Relaxed crystal structures

TmPd2Sn (Fm-3m), relaxed in PBE:
{"group": "Fm-3m", "cell": {"a": 6.742}, "sites": [["Tm", "4a", 0, 0, 0], ["Pd", "8c", 0.25, 0.25, 0.25], ["Sn", "4b", 0.5, 0.5, 0.5]]}

TmPdSn (P-62m), relaxed in PBE:
{"group": "P-62m", "cell": {"a": 7.567, "c": 3.897}, "sites": [["Tm", "3g", 0.5966, 0, 0.5], ["Sn", "3f", 0.2623, 0, 0], ["Pd", "2c", "1/3", "2/3", 0], ["Pd", "1b", 0, 0, 0.5]]}

TmPdGa (Pnma), relaxed in PBE:
{"group": "Pnma", "cell": {"a": 6.792, "b": 4.452, "c": 7.657}, "sites": [["Tm", "4c", 0.0143, 0.25, 0.702], ["Pd", "4c", 0.2765, 0.25, 0.4053], ["Ga", "4c", 0.1806, 0.25, 0.077]]}

TmPdZn (P-62m), relaxed in PBE:
{"group": "P-62m", "cell": {"a": 7.282, "c": 3.774}, "sites": [["Tm", "3g", 0.5982, 0, 0.5], ["Zn", "3f", 0.2564, 0, 0], ["Pd", "2c", "1/3", "2/3", 0], ["Pd", "1b", 0, 0, 0.5]]}

TmPdPb (P-62m), relaxed in PBE:
{"group": "P-62m", "cell": {"a": 7.835, "c": 3.814}, "sites": [["Tm", "3g", 0.6021, 0, 0.5], ["Pb", "3f", 0.2697, 0, 0], ["Pd", "2c", "1/3", "2/3", 0], ["Pd", "1b", 0, 0, 0.5]]}

TmPdGe (Pnma), relaxed in PBE:
{"group": "Pnma", "cell": {"a": 6.928, "b": 4.361, "c": 7.605}, "sites": [["Tm", "4c", -0.0007, 0.25, 0.707], ["Ge", "4c", 0.2955, 0.25, 0.4076], ["Pd", "4c", 0.1954, 0.25, 0.0802]]}

TmPdGe (Imm2), relaxed in PBE:
{"group": "Imm2", "cell": {"a": 4.409, "b": 6.871, "c": 7.595}, "sites": [["Tm", "2a", 0, 0, 0.543], ["Tm", "2b", 0, 0.5, 0.4817], ["Ge", "4d", 0, 0.2066, 0.1767], ["Pd", "4d", 0, 0.2809, 0.8448]]}

TmPdGe (Imm2), relaxed in PBE:
{"group": "Imm2", "cell": {"a": 4.374, "b": 20.729, "c": 7.595}, "sites": [["Tm", "2a", 0, 0, 0.543], ["Tm", "4d", 0, 0.1669, 0.4669], ["Tm", "4d", 0, 0.333, 0.5444], ["Tm", "2b", 0, 0.5, 0.4605], ["Ge", "4d", 0, 0.0655, 0.1619], ["Pd", "4d", 0, 0.1045, 0.8359], ["Ge", "4d", 0, 0.2365, 0.8483], ["Pd", "4d", 0, 0.268, 0.1771], ["Ge", "4d", 0, 0.4066, 0.1639], ["Pd", "4d", 0, 0.4276, 0.8318]]}

TmPdGa2 (Cmcm), relaxed in PBE:
{"group": "Cmcm", "cell": {"a": 4.393, "b": 10.074, "c": 6.616}, "sites": [["Tm", "4c", 0, 0.4132, 0.25], ["Pd", "4c", 0, 0.7013, 0.25], ["Ga", "8f", 0, 0.1278, 0.0525]]}

TmPdSn (Pnma), relaxed in PBE:
{"group": "Pnma", "cell": {"a": 7.116, "b": 4.624, "c": 7.937}, "sites": [["Tm", "4c", 0.0089, 0.25, 0.7067], ["Pd", "4c", 0.2926, 0.25, 0.417], ["Sn", "4c", 0.1962, 0.25, 0.088]]}

Tm2Pd2Pb (P4/mbm), relaxed in PBE:
{"group": "P4/mbm", "cell": {"a": 7.847, "c": 3.586}, "sites": [["Tm", "4h", 0.1699, 0.6699, 0.5], ["Pd", "4g", 0.3739, 0.8739, 0], ["Pb", "2a", 0, 0, 0]]}
